Relaxed structures: Cmc21 HfGeTe4(010) on Fdd2 Ag2O3(110)

2 cells of HfGeTe4(010) on 3 of Ag2O3(110), with [100] along [1-10]; the film is strained by +4.4% and −1.6% in the plane and −1.2% along its normal. The learned potential PET-MAD placed the film on the substrate, for up to three pairs of terminations. DFT then relaxed up to 6 Å on each side of the interface, with the rest of the substrate held and the rest of the film rigid, and the same atoms of each slab alone.

The interface (72 Ag, 12 Ge, 12 Hf, 108 O and 48 Te atoms), relaxed in r2SCAN+rVV10:
252
Lattice="0 8.3094 0 -10.8627 0 0 0 0 61.44" pbc="T T F"
O -7.563 2.692 6.582
O -3.942 2.692 6.582
O -0.321 2.692 6.582
Ag -9.347 2.508 7.295
Ag -5.726 2.508 7.295
Ag -2.105 2.508 7.295
O -9.507 4.848 7.889
O -5.886 4.848 7.889
O -2.265 4.848 7.889
O -8.676 0.571 8.069
O -5.055 0.571 8.069
O -1.435 0.571 8.069
Ag -9.266 6.896 8.135
Ag -5.645 6.896 8.135
Ag -2.024 6.896 8.135
O -10.402 2.494 9.217
O -6.781 2.494 9.217
O -3.16 2.494 9.217
Ag -7.269 4.428 9.271
Ag -3.648 4.428 9.271
Ag -0.027 4.428 9.271
O -7.597 6.417 9.399
O -3.976 6.417 9.399
O -0.355 6.417 9.399
Ag -8.182 1.221 9.919
Ag -4.561 1.221 9.919
Ag -0.94 1.221 9.919
O -9.418 8.162 10.63
O -5.798 8.162 10.63
O -2.177 8.162 10.63
O -8.553 4.089 10.732
O -4.932 4.089 10.732
O -1.311 4.089 10.732
Ag -8.136 6.855 11.334
Ag -4.516 6.855 11.334
Ag -0.895 6.855 11.334
O -7.659 1.684 11.866
O -4.038 1.684 11.866
O -0.417 1.684 11.866
Ag -10.858 3.645 12.113
Ag -7.238 3.645 12.113
Ag -3.617 3.645 12.113
O -10.371 5.615 12.162
O -6.75 5.615 12.162
O -3.129 5.615 12.162
O -8.561 7.492 13.223
O -4.94 7.492 13.223
O -1.319 7.492 13.223
Ag -9.048 1.153 13.272
Ag -5.427 1.153 13.272
Ag -1.806 1.153 13.272
O -9.466 3.11 13.503
O -5.845 3.11 13.503
O -2.224 3.11 13.503
Ag -9.953 6.242 14.031
Ag -6.332 6.242 14.031
Ag -2.712 6.242 14.031
O -10.3 0.748 14.726
O -6.679 0.748 14.726
O -3.058 0.748 14.726
O -7.585 4.902 14.726
O -3.964 4.902 14.726
O -0.343 4.902 14.726
Ag -9.953 3.563 15.42
Ag -6.332 3.563 15.42
Ag -2.712 3.563 15.42
O -9.466 6.694 15.949
O -5.845 6.694 15.949
O -2.224 6.694 15.949
Ag -9.048 0.343 16.179
Ag -5.427 0.343 16.179
Ag -1.806 0.343 16.179
O -8.561 2.312 16.229
O -4.94 2.312 16.229
O -1.319 2.312 16.229
O -10.371 4.189 17.289
O -6.75 4.189 17.289
O -3.129 4.189 17.289
Ag -10.858 6.159 17.339
Ag -7.238 6.159 17.339
Ag -3.617 6.159 17.339
O -7.655 8.117 17.569
O -4.035 8.117 17.569
O -0.414 8.117 17.569
Ag -8.143 2.939 18.098
Ag -4.522 2.939 18.098
Ag -0.901 2.939 18.098
O -9.395 1.599 18.792
O -5.774 1.599 18.792
O -2.153 1.599 18.792
O -8.49 5.754 18.792
O -4.869 5.754 18.792
O -1.248 5.754 18.792
Ag -8.143 0.26 19.487
Ag -4.522 0.26 19.487
Ag -0.901 0.26 19.487
O -7.655 3.391 20.015
O -4.035 3.391 20.015
O -0.414 3.391 20.015
Ag -10.858 5.349 20.245
Ag -7.238 5.349 20.245
Ag -3.617 5.349 20.245
O -10.371 7.319 20.295
O -6.75 7.319 20.295
O -3.129 7.319 20.295
O -8.561 0.887 21.355
O -4.94 0.887 21.355
O -1.319 0.887 21.355
Ag -9.048 2.856 21.405
Ag -5.427 2.856 21.405
Ag -1.806 2.856 21.405
O -9.466 4.814 21.636
O -5.845 4.814 21.636
O -2.224 4.814 21.636
Ag -9.953 7.945 22.164
Ag -6.332 7.945 22.164
Ag -2.712 7.945 22.164
O -10.3 2.451 22.858
O -6.679 2.451 22.858
O -3.058 2.451 22.858
O -7.585 6.606 22.858
O -3.964 6.606 22.858
O -0.343 6.606 22.858
Ag -9.953 5.266 23.553
Ag -6.332 5.266 23.553
Ag -2.712 5.266 23.553
O -9.466 0.088 24.082
O -5.845 0.088 24.082
O -2.224 0.088 24.082
Ag -9.048 2.046 24.312
Ag -5.427 2.046 24.312
Ag -1.806 2.046 24.312
O -8.561 4.016 24.362
O -4.94 4.016 24.362
O -1.319 4.016 24.362
O -10.392 5.897 25.426
O -6.795 5.914 25.418
O -3.021 5.903 25.404
Ag -3.611 7.847 25.454
Ag -7.246 7.902 25.474
Ag -0.005 7.867 25.46
O -0.381 1.527 25.64
O -7.66 1.556 25.744
O -4.107 1.475 25.787
Ag -4.348 4.622 26.212
Ag -0.912 4.637 26.238
Ag -8.215 4.712 26.234
O -4.857 7.266 26.821
O -2.182 3.277 26.91
O -8.56 7.54 26.88
O -1.292 7.569 26.926
O -9.44 3.38 26.975
O -5.729 3.442 27.031
Ag -1.001 1.818 27.509
Ag -4.66 1.891 27.72
Ag -8.158 2.06 27.678
O -0.548 5.197 28.141
O -3.758 5.011 28.232
O -7.854 5.283 28.225
Ag -3.749 7.005 28.419
Ag -0.066 7.104 28.409
Ag -7.433 7.258 28.449
O -10.344 0.724 28.469
O -3.523 0.606 28.669
O -6.948 0.81 28.671
Ag -5.853 4.792 28.722
O -1.484 2.104 29.435
Ag -1.929 4.49 29.52
O -5.247 2.663 29.572
O -8.485 2.754 29.603
Ag -9.201 4.73 29.63
Ag -10.437 2.239 29.821
O -9.72 6.613 29.884
O -6.108 6.602 29.952
O -3.311 6.797 30.453
Ag -2.156 0.456 30.589
O -10.691 3.981 30.74
Ag -7.328 1.204 30.92
O -2.915 3.47 31.144
Te -4.61 2.787 31.299
Te -4.998 7.308 31.353
O -5.403 4.484 31.634
Te -7.768 7.306 32.921
Te -7.761 2.999 33.089
Te -2.57 5.282 33.169
Te -2.611 0.929 33.286
Hf -5.737 5.256 33.445
Hf -5.726 1.02 33.689
Te -10.336 1.002 34.941
Ge -2.273 3.21 34.878
Te -10.347 5.184 34.926
Ge -2.31 7.168 35.02
Te -4.878 3.189 35.466
Ge -7.777 1.036 35.623
Ge -7.784 5.17 35.61
Te -4.909 7.271 35.607
Hf -0.251 3.095 36.865
Hf -0.256 7.253 36.905
Te -8.157 3.094 37.368
Te -8.157 7.249 37.368
Te -2.321 1.008 37.651
Te -2.321 5.163 37.651
Te -10.798 1.025 38.999
Te -10.798 5.179 38.999
Te -5.37 1.033 39.608
Te -5.37 5.188 39.608
Te -7.753 0.99 40.957
Te -7.753 5.145 40.957
Te -2.722 3.104 41.242
Te -2.722 7.258 41.242
Hf -5.692 3.107 41.734
Hf -5.692 7.261 41.734
Ge -2.325 1.01 42.948
Te -10.311 3.107 42.912
Ge -2.325 5.165 42.948
Te -10.311 7.262 42.912
Te -4.886 1.031 43.7
Ge -7.754 3.073 43.666
Te -4.886 5.186 43.7
Ge -7.754 7.227 43.666
Hf -0.264 1.029 44.875
Hf -0.264 5.184 44.875
Te -8.157 1.017 45.37
Te -8.157 5.171 45.37
Te -2.321 3.086 45.652
Te -2.321 7.241 45.652
Te -10.798 3.102 47
Te -10.798 7.257 47
Te -5.37 3.11 47.609
Te -5.37 7.265 47.609
Te -7.753 3.067 48.959
Te -7.753 7.222 48.959
Te -2.722 1.026 49.243
Te -2.722 5.181 49.243
Hf -5.692 1.029 49.736
Hf -5.692 5.184 49.736
Te -10.316 1.023 50.895
Ge -2.331 3.104 50.943
Te -10.316 5.178 50.895
Ge -2.331 7.259 50.943
Ge -7.761 1.014 51.652
Te -4.883 3.103 51.7
Ge -7.761 5.169 51.652
Te -4.883 7.258 51.7
Hf -0.285 3.1 52.859
Hf -0.285 7.255 52.859
Te -8.142 3.092 53.363
Te -8.142 7.246 53.363
Te -2.338 1.02 53.698
Te -2.338 5.175 53.698
Te -10.769 1.022 54.943
Te -10.769 5.177 54.943

The strained slab of Cmc21 HfGeTe4(010) alone (12 Ge, 12 Hf and 48 Te atoms), relaxed in r2SCAN+rVV10:
72
Lattice="0 8.3094 0 -10.8627 0 0 0 0 38.4" pbc="T T F"
Te -5.33 3.121 7.535
Te -5.33 7.277 7.535
Te -7.743 3.125 8.807
Te -7.743 7.279 8.807
Te -2.698 1.045 9.102
Te -2.698 5.199 9.103
Hf -5.694 1.046 9.633
Hf -5.694 5.2 9.633
Te -10.291 1.047 10.81
Ge -2.285 3.121 10.81
Te -10.291 5.202 10.81
Ge -2.285 7.276 10.81
Ge -7.725 1.048 11.563
Te -4.849 3.123 11.583
Ge -7.724 5.202 11.563
Te -4.849 7.278 11.583
Hf -0.249 3.124 12.764
Hf -0.249 7.279 12.764
Te -8.136 3.125 13.26
Te -8.136 7.28 13.26
Te -2.299 1.04 13.542
Te -2.299 5.194 13.542
Te -10.777 1.056 14.89
Te -10.777 5.21 14.89
Te -5.348 1.064 15.499
Te -5.348 5.219 15.499
Te -7.731 1.021 16.848
Te -7.731 5.176 16.848
Te -2.701 3.135 17.133
Te -2.701 7.29 17.133
Hf -5.67 3.138 17.625
Hf -5.67 7.292 17.625
Ge -2.304 1.041 18.839
Te -10.289 3.138 18.803
Ge -2.304 5.196 18.839
Te -10.289 7.293 18.803
Te -4.864 1.062 19.591
Ge -7.733 3.104 19.557
Te -4.864 5.217 19.591
Ge -7.733 7.258 19.557
Hf -0.242 1.06 20.766
Hf -0.242 5.215 20.766
Te -8.136 1.048 21.261
Te -8.136 5.202 21.261
Te -2.299 3.117 21.543
Te -2.299 7.272 21.543
Te -10.777 3.133 22.892
Te -10.777 7.288 22.892
Te -5.348 3.141 23.5
Te -5.348 7.296 23.5
Te -7.731 3.098 24.85
Te -7.731 7.253 24.85
Te -2.701 1.058 25.135
Te -2.701 5.212 25.135
Hf -5.67 1.06 25.627
Hf -5.67 5.215 25.627
Te -10.294 1.054 26.786
Ge -2.31 3.135 26.834
Te -10.294 5.209 26.786
Ge -2.31 7.29 26.834
Ge -7.739 1.045 27.543
Ge -7.739 5.2 27.543
Te -4.862 3.134 27.591
Te -4.862 7.289 27.591
Hf -0.263 3.131 28.75
Hf -0.263 7.286 28.75
Te -8.12 3.123 29.254
Te -8.12 7.277 29.254
Te -2.316 1.051 29.589
Te -2.316 5.206 29.589
Te -10.747 1.053 30.834
Te -10.747 5.208 30.834
